Relaxed structures from a DFT study of a (001) superlattice of anatase TiO2 and SiO2; 3 and 1 cation planes in turn, stress-free

They can include metastable forms, forms that only their symmetry keeps from distorting, and reference structures, such as a clean host or a free molecule. Many lattices were held, and may come from another functional. Learned potentials proposed many of the starting structures, and made any amorphous part.

A crystal, started in the anatase structure (Ti3SiO8), relaxed in PBEsol with the lattice free:
{"group": "C2", "cell": {"a": 5.14, "b": 5.112, "c": 9.673, "beta": 93.74}, "sites": [["O", "4c", 0.0231, 0.5433, 0.6797], ["O", "4c", 0.0581, 0.0635, 0.7985], ["O", "4c", 0.2205, 0.7057, 0.9402], ["O", "4c", 0.2459, 0.2922, 0.4672], ["Si", "2b", 0, 0.5422, 0.5], ["Ti", "2a", 0, 0.9857, 0], ["Ti", "4c", 0.2208, 0.2919, 0.26]]}

A crystal, started in the anatase structure (Ti3SiO8), relaxed in r2SCAN+rVV10 with the lattice free:
{"group": "C2", "cell": {"a": 5.124, "b": 5.093, "c": 9.678, "beta": 94.24}, "sites": [["O", "4c", 0.026, 0.5456, 0.6786], ["O", "4c", 0.0648, 0.067, 0.7994], ["O", "4c", 0.218, 0.6976, 0.9382], ["O", "4c", 0.2454, 0.2944, 0.4682], ["Si", "2b", 0, 0.5443, 0.5], ["Ti", "2a", 0, 0.9803, 0], ["Ti", "4c", 0.217, 0.2937, 0.2606]]}

A crystal, started in the anatase structure (Ti3SiO8), relaxed in LDA with the lattice free:
{"group": "C2", "cell": {"a": 5.082, "b": 5.047, "c": 9.63, "beta": 94.36}, "sites": [["O", "4c", 0.0269, 0.5462, 0.6797], ["O", "4c", 0.0683, 0.0697, 0.802], ["O", "4c", 0.2153, 0.6939, 0.9374], ["O", "4c", 0.2451, 0.2949, 0.4666], ["Si", "2b", 0, 0.5449, 0.5], ["Ti", "2a", 0, 0.978, 0], ["Ti", "4c", 0.2157, 0.2945, 0.2587]]}
